Relaxed structures from a DFT study of Al in place of Zn at the 180° domain wall on (10-10) in wurtzite ZnO

They can include metastable forms and reference structures, such as a clean host or a free molecule. Learned potentials proposed many of the starting structures, and made any amorphous part.

The defect with the wall at one place (AlO108Zn107, charge +1), relaxed in r2SCAN+rVV10:
216
Lattice="10.3901 0 0 0 9.6779 0 0.0026 1.6118 25.273" pbc="T T T"
O 2.924 2.329 0.969
Zn 4.95 2.329 0.993
O 8.123 2.329 0.97
Zn 10.149 2.33 0.988
O 2.923 5.555 0.962
Zn 4.949 5.555 0.987
O 8.124 5.555 0.964
Zn 10.149 5.555 0.977
O 2.924 8.78 0.968
Zn 4.95 8.781 0.992
O 8.122 8.781 0.969
Zn 10.148 8.78 0.987
O 0.352 0.716 1.893
Zn 2.327 0.716 1.887
O 5.547 0.716 1.897
Zn 7.523 0.716 1.887
O 0.351 3.945 1.89
Zn 2.327 3.944 1.886
O 5.547 3.944 1.895
Zn 7.523 3.944 1.885
O 0.351 7.165 1.89
Zn 2.327 7.166 1.885
O 5.547 7.167 1.894
Zn 7.522 7.166 1.884
O 2.944 0.715 3.756
Zn 4.914 0.715 3.768
O 8.141 0.715 3.755
Zn 10.111 0.715 3.767
O 2.945 3.942 3.754
Zn 4.915 3.943 3.767
O 8.14 3.942 3.753
Zn 10.111 3.943 3.764
O 2.944 7.167 3.754
Zn 4.915 7.167 3.766
O 8.14 7.167 3.753
Zn 10.11 7.167 3.763
O 0.347 2.33 4.687
Zn 2.318 2.329 4.68
O 5.543 2.329 4.687
Zn 7.513 2.329 4.678
O 0.347 5.555 4.689
Zn 2.317 5.555 4.681
O 5.542 5.555 4.689
Zn 7.513 5.555 4.679
O 0.347 8.779 4.688
Zn 2.317 8.779 4.681
O 5.542 8.78 4.688
Zn 7.513 8.779 4.679
O 2.949 2.328 6.548
O 8.146 2.328 6.546
O 8.145 5.555 6.547
O 2.948 8.778 6.55
O 8.145 8.779 6.547
Zn 4.925 2.329 6.56
Zn 10.121 2.329 6.56
O 2.948 5.556 6.55
Zn 4.924 5.555 6.561
Zn 10.121 5.556 6.562
Zn 4.923 8.779 6.561
Zn 10.121 8.779 6.562
O 0.328 0.715 7.476
Zn 2.355 0.715 7.458
O 5.523 0.715 7.473
Zn 7.55 0.715 7.453
O 0.328 3.942 7.477
Zn 2.355 3.941 7.458
O 5.523 3.942 7.474
Zn 7.549 3.942 7.454
O 0.325 7.167 7.485
Zn 2.352 7.167 7.463
O 5.523 7.167 7.476
Zn 7.549 7.167 7.457
Zn 0.367 0.715 9.433
O 2.393 0.716 9.428
Zn 5.562 0.716 9.43
O 7.59 0.716 9.422
Zn 0.367 3.943 9.434
O 2.393 3.942 9.429
Zn 5.562 3.944 9.43
O 7.59 3.943 9.423
Zn 0.365 7.168 9.443
O 2.392 7.168 9.434
Zn 5.56 7.169 9.434
O 7.589 7.168 9.427
Zn 2.998 2.329 10.327
Zn 8.193 2.329 10.32
Zn 2.995 5.554 10.332
Zn 8.192 5.555 10.324
Zn 2.995 8.782 10.331
Zn 8.192 8.782 10.324
O 4.974 2.329 10.354
O 10.169 2.329 10.361
O 4.972 5.555 10.357
O 10.168 5.552 10.368
O 4.972 8.783 10.357
O 10.169 8.785 10.368
Zn 0.433 2.329 12.205
O 2.4 2.33 12.219
Zn 5.621 2.329 12.203
O 7.591 2.33 12.208
Zn 0.423 5.549 12.219
O 2.392 5.551 12.221
Zn 5.62 5.556 12.207
O 7.591 5.554 12.213
Zn 0.423 8.788 12.219
O 2.391 8.786 12.22
Zn 5.62 8.782 12.207
O 7.591 8.784 12.213
Zn 3.033 3.942 13.131
Zn 8.219 3.942 13.118
Zn 3.023 7.169 13.126
O 4.995 7.169 13.144
Zn 8.221 7.169 13.121
Zn 3.032 10.395 13.131
Zn 8.219 10.396 13.118
O 5.004 3.941 13.152
O 10.195 3.927 13.175
O 10.194 7.168 13.154
O 5.004 10.397 13.152
O 10.195 10.409 13.176
O 2.413 3.939 15.017
Zn 5.647 3.939 14.997
O 7.628 3.932 15.007
Zn 0.45 3.953 15.005
Zn 0.441 7.17 15.001
O 2.412 7.169 15.008
Zn 5.634 7.169 14.992
O 7.607 7.17 15.001
Zn 0.45 10.384 15.007
O 2.413 10.399 15.017
Zn 5.647 10.398 14.997
O 7.627 10.407 15.008
Zn 3.05 2.33 15.917
O 5.006 2.33 15.95
Zn 8.242 2.33 15.923
O 10.206 5.55 15.946
Zn 3.057 5.561 15.921
O 5.027 5.551 15.937
Zn 8.231 5.562 15.917
Zn 3.056 8.777 15.923
O 5.026 8.786 15.937
Zn 8.232 8.778 15.919
O 10.206 8.787 15.947
O 10.274 2.33 16.101
Al 0.458 2.33 17.792
O 2.249 2.329 17.791
Zn 5.668 2.33 17.793
O 7.64 2.331 17.789
O 2.418 5.549 17.791
O 7.638 5.547 17.797
Zn 0.456 5.566 17.788
Zn 5.654 5.553 17.794
Zn 0.455 8.777 17.791
O 2.418 8.788 17.791
Zn 5.654 8.785 17.795
O 7.637 8.793 17.797
O 10.278 3.801 18.634
O 10.276 10.538 18.635
Zn 3.05 3.949 18.72
O 5.006 3.931 18.712
Zn 8.247 3.942 18.72
Zn 3.058 7.17 18.718
O 5.028 7.168 18.715
Zn 8.234 7.17 18.729
O 10.215 7.169 18.72
Zn 3.05 10.392 18.721
O 5.007 10.406 18.713
Zn 8.244 10.398 18.722
Zn 0.45 3.933 20.594
O 2.411 3.934 20.565
Zn 5.643 3.942 20.587
O 7.624 3.942 20.562
Zn 0.452 7.169 20.596
O 2.419 7.168 20.571
Zn 5.631 7.169 20.594
O 7.605 7.169 20.579
Zn 0.45 10.407 20.598
O 2.411 10.402 20.566
Zn 5.642 10.396 20.587
O 7.623 10.396 20.564
Zn 3.049 2.33 21.519
O 5.015 2.331 21.504
Zn 8.221 2.331 21.522
O 10.193 2.331 21.495
O 5.007 5.55 21.501
O 10.198 5.542 21.474
Zn 3.04 5.553 21.508
Zn 8.224 5.558 21.515
Zn 3.04 8.784 21.508
O 5.007 8.788 21.502
Zn 8.223 8.78 21.516
O 10.197 8.796 21.474
Zn 0.407 2.329 23.395
O 2.381 2.329 23.358
Zn 5.599 2.33 23.399
O 7.576 2.33 23.364
Zn 0.404 5.552 23.38
O 2.379 5.553 23.352
Zn 5.6 5.554 23.394
O 7.577 5.553 23.36
Zn 0.404 8.785 23.381
O 2.379 8.783 23.353
Zn 5.599 8.782 23.395
O 7.576 8.783 23.36
Zn 2.967 3.944 24.288
O 4.994 3.943 24.293
Zn 8.162 3.943 24.291
O 10.19 3.944 24.284
Zn 2.965 7.168 24.28
O 4.993 7.168 24.287
Zn 8.159 7.168 24.285
O 10.189 7.168 24.271
Zn 2.967 10.392 24.287
O 4.994 10.394 24.292
Zn 8.161 10.394 24.29
O 10.19 10.393 24.284

The defect with the wall at one place (AlO108Zn107, charge +1), relaxed in r2SCAN+rVV10:
216
Lattice="10.3901 0 0 0 9.6779 0 0.0026 1.6118 25.273" pbc="T T T"
O 2.962 2.33 0.987
Zn 4.991 2.329 0.993
O 8.159 2.33 0.993
Zn 10.185 2.329 1.003
O 2.961 5.555 0.983
Zn 4.989 5.555 0.989
O 8.158 5.556 0.988
Zn 10.184 5.555 0.992
O 2.961 8.782 0.983
Zn 4.99 8.782 0.99
O 8.157 8.781 0.989
Zn 10.184 8.782 0.994
O 0.383 0.713 1.927
Zn 2.36 0.716 1.884
O 5.58 0.716 1.916
Zn 7.557 0.716 1.892
O 0.383 3.946 1.927
Zn 2.36 3.943 1.884
O 5.58 3.943 1.916
Zn 7.556 3.944 1.891
O 0.383 7.168 1.92
Zn 2.36 7.168 1.88
O 5.578 7.168 1.913
Zn 7.554 7.168 1.887
O 2.963 0.715 3.773
Zn 4.934 0.716 3.767
O 8.163 0.712 3.781
Zn 10.132 0.71 3.779
O 2.963 3.944 3.772
Zn 4.934 3.943 3.767
O 8.163 3.947 3.78
Zn 10.132 3.949 3.78
O 2.963 7.168 3.767
Zn 4.933 7.168 3.763
O 8.155 7.168 3.778
Zn 10.121 7.168 3.765
O 0.362 2.329 4.714
Zn 2.335 2.33 4.683
O 5.56 2.329 4.703
Zn 7.532 2.33 4.686
O 0.36 5.57 4.736
Zn 2.337 5.557 4.679
O 5.552 5.557 4.712
Zn 7.524 5.556 4.692
O 0.361 8.766 4.735
Zn 2.337 8.78 4.679
O 5.551 8.779 4.712
Zn 7.523 8.781 4.691
O 2.95 2.33 6.561
Zn 4.924 2.33 6.552
O 8.144 2.33 6.569
Zn 10.116 2.33 6.561
Zn 10.106 5.546 6.567
O 2.93 5.568 6.568
Zn 4.911 5.559 6.558
O 8.144 5.56 6.577
O 2.929 8.77 6.568
Zn 4.91 8.777 6.558
O 8.144 8.777 6.577
Zn 10.106 8.793 6.566
O 0.351 0.711 7.506
Zn 2.326 0.722 7.478
O 5.531 0.712 7.497
Zn 7.501 0.722 7.482
O 0.352 3.948 7.507
Zn 2.326 3.938 7.479
O 5.532 3.947 7.497
Zn 7.502 3.938 7.483
Zn 2.313 7.169 7.484
O 5.552 7.168 7.509
Zn 7.508 7.169 7.481
O 0.283 7.169 7.662
Zn 10.103 0.726 9.35
O 2.918 7.169 9.349
O 2.921 0.706 9.358
Zn 4.904 0.713 9.355
O 8.141 0.708 9.351
Zn 4.905 3.945 9.355
O 8.141 3.948 9.352
Zn 10.104 3.936 9.351
O 2.921 3.953 9.358
Zn 4.889 7.168 9.353
O 8.309 7.167 9.352
Al 10.099 7.17 9.353
O 0.282 5.699 10.195
O 0.28 8.64 10.196
O 0.344 2.329 10.28
Zn 2.324 2.33 10.29
O 5.531 2.328 10.276
Zn 7.501 2.329 10.278
Zn 2.313 5.558 10.282
O 5.551 5.567 10.273
Zn 7.508 5.551 10.282
Zn 2.311 8.78 10.282
O 5.553 8.768 10.272
Zn 7.508 8.788 10.283
O 2.953 2.329 12.14
O 8.139 2.327 12.132
O 2.934 5.556 12.124
Zn 4.916 5.555 12.148
O 8.148 5.562 12.127
O 2.934 8.779 12.123
Zn 4.916 8.779 12.147
O 8.147 8.77 12.126
Zn 4.927 2.328 12.154
Zn 10.106 2.329 12.157
Zn 10.109 5.567 12.157
Zn 10.109 8.771 12.157
O 0.361 3.956 13.035
O 0.361 10.38 13.036
Zn 2.335 3.939 13.076
O 5.551 3.947 13.063
Zn 7.518 3.943 13.069
O 0.365 7.168 13.056
Zn 2.337 7.168 13.083
O 5.543 7.167 13.065
Zn 7.509 7.166 13.08
Zn 2.335 10.396 13.076
O 5.551 10.386 13.062
Zn 7.518 10.39 13.069
O 2.98 3.943 14.921
O 8.178 3.942 14.913
Zn 10.153 3.944 14.941
O 2.981 7.168 14.926
O 8.175 7.167 14.92
O 2.98 10.391 14.921
O 8.178 10.39 14.914
Zn 10.153 10.39 14.941
Zn 4.957 3.941 14.955
Zn 4.957 7.167 14.96
Zn 10.15 7.167 14.956
Zn 4.957 10.391 14.955
O 0.367 2.328 15.832
Zn 2.397 2.328 15.846
O 5.563 2.327 15.847
Zn 7.591 2.327 15.841
O 0.366 5.552 15.844
Zn 7.59 5.552 15.848
O 0.366 8.781 15.845
Zn 7.59 8.781 15.85
Zn 2.394 5.554 15.851
O 5.562 5.553 15.852
Zn 2.394 8.781 15.852
O 5.562 8.78 15.853
Zn 0.403 2.328 17.811
O 2.429 2.328 17.798
Zn 5.604 2.328 17.821
O 7.63 2.328 17.796
Zn 0.404 5.554 17.821
O 2.43 5.554 17.803
Zn 5.602 5.554 17.826
O 7.628 5.554 17.802
Zn 0.404 8.781 17.821
O 2.429 8.78 17.804
Zn 5.602 8.78 17.826
O 7.628 8.78 17.803
Zn 3.03 3.94 18.718
O 5.005 3.939 18.727
Zn 8.226 3.94 18.719
O 10.201 3.939 18.724
Zn 3.03 7.167 18.721
O 5.005 7.167 18.729
Zn 8.225 7.167 18.721
O 10.2 7.167 18.726
Zn 3.03 10.395 18.719
O 5.005 10.395 18.728
Zn 8.225 10.395 18.719
O 10.201 10.396 18.724
Zn 0.442 3.94 20.597
O 2.411 3.941 20.586
Zn 5.637 3.941 20.599
O 7.607 3.941 20.587
Zn 0.441 7.167 20.6
O 2.411 7.167 20.588
Zn 5.637 7.167 20.601
O 7.607 7.167 20.589
Zn 0.442 10.395 20.598
O 2.411 10.394 20.587
Zn 5.637 10.394 20.6
O 7.607 10.394 20.588
Zn 3.039 2.329 21.513
O 5.009 2.329 21.522
Zn 8.235 2.329 21.515
O 10.204 2.329 21.522
Zn 3.039 5.553 21.512
O 5.009 5.553 21.521
Zn 8.235 5.553 21.514
O 10.205 5.553 21.521
Zn 3.039 8.781 21.511
O 5.009 8.781 21.52
Zn 8.234 8.781 21.513
O 10.204 8.781 21.52
Zn 0.431 2.33 23.396
O 2.406 2.329 23.38
Zn 5.628 2.329 23.394
O 7.604 2.33 23.383
Zn 0.431 5.552 23.395
O 2.406 5.553 23.38
Zn 5.628 5.553 23.393
O 7.604 5.553 23.383
Zn 0.431 8.781 23.393
O 2.406 8.781 23.379
Zn 5.627 8.78 23.393
O 7.603 8.781 23.381
Zn 3.003 3.941 24.29
O 5.029 3.942 24.309
Zn 8.2 3.941 24.296
O 10.226 3.941 24.317
Zn 3.003 7.167 24.286
O 5.029 7.167 24.305
Zn 8.197 7.167 24.291
O 10.224 7.167 24.309
Zn 3.003 10.394 24.287
O 5.029 10.394 24.306
Zn 8.197 10.393 24.292
O 10.224 10.393 24.31

The defect with the wall at one place (AlO108Zn107, charge +1), relaxed in r2SCAN+rVV10:
216
Lattice="10.3901 0 0 0 9.6779 0 0.0026 1.6118 25.273" pbc="T T T"
O 2.937 2.332 0.977
Zn 4.964 2.331 0.988
O 8.134 2.332 0.976
Zn 10.161 2.332 0.988
O 2.937 5.556 0.977
Zn 4.964 5.556 0.987
O 8.134 5.556 0.975
Zn 10.161 5.555 0.987
O 2.937 8.783 0.976
Zn 4.964 8.783 0.986
O 8.134 8.783 0.975
Zn 10.161 8.783 0.986
O 0.363 0.718 1.905
Zn 2.338 0.718 1.882
O 5.558 0.718 1.903
Zn 7.534 0.718 1.879
O 0.362 3.944 1.91
Zn 2.338 3.944 1.885
O 5.558 3.944 1.906
Zn 7.534 3.944 1.883
O 0.363 7.169 1.904
Zn 2.338 7.17 1.882
O 5.558 7.17 1.903
Zn 7.534 7.169 1.879
O 2.953 0.717 3.763
Zn 4.923 0.718 3.763
O 8.149 0.718 3.759
Zn 10.119 0.718 3.765
O 2.953 3.943 3.767
Zn 4.923 3.944 3.767
O 8.15 3.943 3.762
Zn 10.121 3.943 3.774
O 2.953 7.169 3.763
Zn 4.923 7.168 3.763
O 8.149 7.168 3.759
Zn 10.119 7.168 3.764
O 0.354 2.327 4.708
Zn 2.325 2.329 4.678
O 5.548 2.329 4.699
Zn 7.519 2.33 4.672
O 0.354 5.559 4.708
Zn 2.324 5.558 4.678
O 5.549 5.557 4.699
Zn 7.519 5.556 4.672
O 0.357 8.782 4.699
Zn 2.328 8.782 4.677
O 5.546 8.782 4.697
Zn 7.515 8.782 4.666
O 8.152 2.33 6.55
O 8.153 5.556 6.55
O 8.149 8.781 6.543
O 2.951 2.325 6.56
Zn 4.928 2.327 6.561
Zn 10.126 2.326 6.571
O 2.951 5.561 6.559
Zn 4.927 5.559 6.561
Zn 10.126 5.559 6.571
O 2.951 8.782 6.56
Zn 4.928 8.782 6.56
Zn 10.121 8.781 6.554
Zn 7.554 0.716 7.44
Zn 7.548 3.943 7.443
Zn 7.554 7.169 7.44
O 0.32 0.704 7.511
Zn 2.353 0.716 7.458
O 5.532 0.715 7.486
O 0.332 3.942 7.491
Zn 2.358 3.943 7.454
O 5.524 3.943 7.479
O 0.32 7.181 7.511
Zn 2.352 7.17 7.458
O 5.532 7.171 7.486
Zn 0.383 0.726 9.45
O 2.399 0.713 9.44
Zn 5.589 0.713 9.434
O 7.631 0.705 9.419
Zn 0.38 3.943 9.441
O 2.406 3.942 9.431
Zn 5.573 3.943 9.43
O 7.601 3.943 9.419
Zn 0.383 7.16 9.45
O 2.399 7.172 9.44
Zn 5.589 7.172 9.434
O 7.631 7.181 9.42
Zn 3.025 2.333 10.323
Zn 8.199 2.335 10.317
Zn 3.025 5.552 10.323
Zn 8.199 5.551 10.317
Zn 3.02 8.781 10.315
Zn 8.212 8.782 10.323
O 4.999 2.324 10.356
O 10.177 2.325 10.369
O 4.999 5.562 10.356
O 10.177 5.56 10.369
O 4.979 8.782 10.366
O 10.25 8.781 10.523
Zn 0.444 2.336 12.212
O 2.403 2.322 12.205
Zn 5.642 2.326 12.214
O 7.621 2.319 12.208
Zn 0.445 5.547 12.211
O 2.403 5.562 12.205
Zn 5.642 5.559 12.214
O 7.621 5.566 12.208
Al 0.447 8.781 12.212
O 2.235 8.781 12.206
Zn 5.657 8.781 12.211
O 7.625 8.781 12.199
Zn 3.044 3.941 13.128
O 5.015 3.942 13.129
Zn 8.22 3.943 13.137
O 10.201 3.942 13.135
Zn 3.038 7.162 13.131
O 4.994 7.181 13.126
Zn 8.235 7.17 13.13
O 10.265 7.31 13.05
O 10.264 10.252 13.05
Zn 3.038 10.398 13.131
O 4.994 10.382 13.126
Zn 8.232 10.393 13.13
Zn 0.449 3.942 15.008
O 2.415 3.942 14.985
Zn 5.629 3.942 15.005
O 7.602 3.942 14.991
Zn 0.448 7.179 15.01
O 2.408 7.177 14.979
Zn 5.641 7.169 14.998
O 7.621 7.17 14.975
Zn 0.448 10.384 15.01
O 2.408 10.386 14.979
Zn 5.641 10.394 14.998
O 7.621 10.393 14.976
Zn 3.037 2.327 15.926
O 5.008 2.323 15.916
Zn 8.219 2.332 15.934
O 10.197 2.316 15.89
Zn 3.037 5.557 15.926
O 5.007 5.561 15.916
Zn 8.219 5.553 15.934
O 10.197 5.569 15.89
Zn 3.046 8.782 15.937
O 5.015 8.781 15.917
Zn 8.217 8.781 15.94
O 10.192 8.781 15.91
Zn 0.423 2.327 17.783
O 2.394 2.327 17.772
Zn 5.62 2.329 17.797
O 7.594 2.328 17.781
Zn 0.423 5.559 17.783
O 2.394 5.558 17.772
Zn 5.619 5.557 17.797
O 7.594 5.557 17.78
Zn 0.426 8.782 17.796
O 2.397 8.782 17.777
Zn 5.619 8.782 17.801
O 7.592 8.782 17.784
Zn 3.016 3.943 18.716
O 4.989 3.943 18.711
Zn 8.213 3.943 18.724
O 10.187 3.943 18.695
Zn 3.018 7.167 18.724
O 4.99 7.168 18.715
Zn 8.214 7.169 18.729
O 10.186 7.167 18.706
Zn 3.018 10.397 18.724
O 4.99 10.395 18.715
Zn 8.213 10.395 18.729
O 10.186 10.396 18.706
Zn 0.414 3.943 20.577
O 2.387 3.943 20.57
Zn 5.608 3.943 20.587
O 7.582 3.943 20.575
Zn 0.414 7.168 20.586
O 2.387 7.168 20.575
Zn 5.609 7.169 20.591
O 7.583 7.169 20.579
Zn 0.415 10.395 20.586
O 2.387 10.395 20.576
Zn 5.609 10.395 20.591
O 7.582 10.395 20.579
Zn 3.014 2.332 21.508
O 4.984 2.331 21.51
Zn 8.21 2.331 21.511
O 10.18 2.332 21.504
Zn 3.014 5.554 21.509
O 4.984 5.555 21.51
Zn 8.21 5.554 21.511
O 10.18 5.553 21.504
Zn 3.014 8.781 21.51
O 4.984 8.782 21.511
Zn 8.211 8.782 21.512
O 10.18 8.782 21.506
Zn 0.404 2.331 23.385
O 2.38 2.33 23.369
Zn 5.6 2.331 23.388
O 7.575 2.33 23.37
Zn 0.405 5.555 23.384
O 2.38 5.555 23.369
Zn 5.6 5.555 23.388
O 7.575 5.555 23.37
Zn 0.405 8.781 23.386
O 2.38 8.781 23.37
Zn 5.599 8.781 23.39
O 7.575 8.781 23.371
Zn 2.974 3.943 24.286
O 5 3.943 24.298
Zn 8.171 3.943 24.285
O 10.197 3.943 24.297
Zn 2.974 7.168 24.285
O 5.001 7.168 24.298
Zn 8.171 7.168 24.285
O 10.197 7.167 24.296
Zn 2.974 10.395 24.285
O 5.001 10.395 24.297
Zn 8.17 10.395 24.285
O 10.197 10.395 24.295

The defect with the wall at one place (AlO108Zn107, charge +1), relaxed in r2SCAN+rVV10:
216
Lattice="10.3901 0 0 0 9.6779 0 0.0026 1.6118 25.273" pbc="T T T"
O 2.941 2.331 0.978
Zn 4.968 2.331 0.986
O 8.138 2.331 0.976
Zn 10.164 2.332 0.989
O 2.941 5.555 0.978
Zn 4.968 5.555 0.986
O 8.138 5.555 0.975
Zn 10.164 5.554 0.988
O 2.941 8.782 0.976
Zn 4.968 8.782 0.985
O 8.138 8.782 0.974
Zn 10.164 8.782 0.986
O 0.367 0.717 1.906
Zn 2.342 0.717 1.883
O 5.562 0.717 1.901
Zn 7.538 0.717 1.881
O 0.366 3.943 1.913
Zn 2.342 3.943 1.886
O 5.563 3.943 1.903
Zn 7.54 3.943 1.884
O 0.367 7.169 1.905
Zn 2.342 7.169 1.883
O 5.562 7.169 1.901
Zn 7.538 7.169 1.88
O 2.958 0.717 3.764
Zn 4.928 0.718 3.76
O 8.154 0.717 3.76
Zn 10.123 0.717 3.765
O 2.958 3.943 3.767
Zn 4.928 3.943 3.761
O 8.157 3.943 3.763
Zn 10.126 3.943 3.776
O 2.958 7.169 3.764
Zn 4.928 7.168 3.76
O 8.154 7.169 3.759
Zn 10.123 7.169 3.765
O 0.36 2.326 4.712
Zn 2.333 2.329 4.683
O 5.556 2.33 4.696
Zn 7.53 2.33 4.679
O 0.36 5.561 4.712
Zn 2.333 5.557 4.683
O 5.556 5.556 4.695
Zn 7.53 5.556 4.679
O 0.36 8.782 4.705
Zn 2.333 8.782 4.682
O 5.553 8.782 4.695
Zn 7.526 8.782 4.674
Zn 4.927 2.332 6.548
Zn 4.927 5.554 6.548
Zn 4.926 8.782 6.548
O 2.953 2.326 6.564
O 8.154 2.327 6.556
Zn 10.126 2.321 6.569
O 2.953 5.56 6.563
O 8.154 5.558 6.555
Zn 10.126 5.565 6.568
O 2.952 8.782 6.563
O 8.146 8.782 6.552
Zn 10.116 8.782 6.554
O 0.353 0.701 7.53
Zn 2.324 0.716 7.47
O 5.542 0.717 7.493
Zn 7.512 0.718 7.458
O 0.356 3.943 7.501
Zn 2.325 3.943 7.467
O 5.55 3.943 7.49
Zn 7.52 3.943 7.46
O 0.353 7.186 7.53
Zn 2.324 7.17 7.47
O 5.542 7.169 7.493
Zn 7.512 7.168 7.458
O 8.15 0.711 9.337
O 2.961 3.943 9.346
O 8.153 3.943 9.338
O 8.151 7.175 9.337
O 2.938 0.711 9.367
Zn 4.926 0.726 9.351
Zn 10.113 0.716 9.376
Zn 4.94 3.943 9.353
Zn 10.125 3.943 9.359
O 2.938 7.176 9.367
Zn 4.926 7.16 9.351
Zn 10.113 7.17 9.376
Zn 7.558 2.331 10.235
Zn 7.558 5.555 10.235
Zn 2.383 8.782 10.249
Zn 7.522 8.782 10.216
O 0.33 2.324 10.285
Zn 2.359 2.343 10.251
O 5.535 2.329 10.275
Zn 2.358 5.543 10.252
O 0.33 5.562 10.285
O 5.535 5.558 10.275
O 5.5 8.782 10.275
O 0.277 8.782 10.448
Zn 0.383 2.334 12.237
O 2.401 2.323 12.222
Zn 5.598 2.328 12.23
O 7.639 2.32 12.206
Zn 0.383 5.551 12.237
O 2.401 5.563 12.222
Zn 5.598 5.557 12.23
O 7.639 5.566 12.206
Al 0.451 8.782 12.222
Zn 5.61 8.782 12.229
O 7.628 8.782 12.185
O 2.252 8.782 12.266
O 10.251 7.315 13.043
O 10.251 10.249 13.043
Zn 3.027 3.943 13.121
O 5.002 3.943 13.134
Zn 8.2 3.943 13.125
O 10.184 3.943 13.144
Zn 3.032 7.151 13.141
O 4.987 7.178 13.132
Zn 8.216 7.179 13.106
Zn 3.032 10.413 13.141
O 4.987 10.385 13.132
Zn 8.216 10.385 13.106
Zn 0.45 3.942 15.016
O 2.413 3.943 14.989
Zn 5.626 3.942 15.012
O 7.596 3.942 14.989
Zn 0.442 7.179 15.011
O 2.401 7.175 14.99
Zn 5.645 7.169 15.006
O 7.621 7.171 14.966
Zn 0.442 10.383 15.011
O 2.401 10.389 14.99
Zn 5.645 10.394 15.006
O 7.621 10.392 14.966
Zn 3.034 2.329 15.931
O 5.005 2.322 15.918
Zn 8.216 2.331 15.925
O 10.193 2.315 15.89
Zn 3.034 5.556 15.931
O 5.005 5.563 15.918
Zn 8.216 5.554 15.925
O 10.194 5.569 15.89
Zn 3.042 8.782 15.938
O 5.012 8.781 15.917
Zn 8.215 8.781 15.932
O 10.19 8.781 15.909
Zn 0.422 2.325 17.784
O 2.393 2.328 17.777
Zn 5.621 2.328 17.799
O 7.594 2.327 17.776
Zn 0.422 5.559 17.783
O 2.393 5.557 17.776
Zn 5.621 5.557 17.799
O 7.594 5.558 17.776
Zn 0.426 8.781 17.796
O 2.397 8.781 17.78
Zn 5.619 8.781 17.803
O 7.592 8.781 17.779
Zn 3.017 3.942 18.72
O 4.99 3.942 18.711
Zn 8.213 3.942 18.72
O 10.187 3.942 18.694
Zn 3.018 7.167 18.726
O 4.99 7.168 18.715
Zn 8.214 7.169 18.725
O 10.186 7.168 18.706
Zn 3.018 10.396 18.726
O 4.99 10.395 18.716
Zn 8.214 10.394 18.725
O 10.186 10.395 18.707
Zn 0.415 3.942 20.576
O 2.388 3.942 20.573
Zn 5.611 3.942 20.588
O 7.585 3.942 20.572
Zn 0.416 7.168 20.586
O 2.389 7.168 20.578
Zn 5.611 7.168 20.592
O 7.585 7.168 20.577
Zn 0.416 10.395 20.587
O 2.389 10.394 20.578
Zn 5.611 10.394 20.592
O 7.585 10.394 20.577
Zn 3.016 2.331 21.51
O 4.986 2.33 21.51
Zn 8.212 2.33 21.509
O 10.182 2.332 21.505
Zn 3.017 5.554 21.51
O 4.986 5.554 21.51
Zn 8.212 5.554 21.509
O 10.182 5.553 21.504
Zn 3.017 8.781 21.512
O 4.987 8.781 21.512
Zn 8.213 8.781 21.511
O 10.182 8.781 21.507
Zn 0.407 2.33 23.385
O 2.383 2.33 23.37
Zn 5.603 2.33 23.388
O 7.579 2.33 23.369
Zn 0.407 5.554 23.384
O 2.383 5.554 23.37
Zn 5.603 5.554 23.388
O 7.579 5.554 23.369
Zn 0.407 8.78 23.387
O 2.383 8.78 23.371
Zn 5.603 8.78 23.389
O 7.579 8.78 23.371
Zn 2.977 3.942 24.287
O 5.003 3.942 24.297
Zn 8.174 3.942 24.286
O 10.201 3.942 24.298
Zn 2.977 7.167 24.286
O 5.003 7.167 24.297
Zn 8.175 7.167 24.285
O 10.201 7.166 24.297
Zn 2.977 10.395 24.285
O 5.004 10.394 24.296
Zn 8.174 10.394 24.284
O 10.2 10.395 24.295
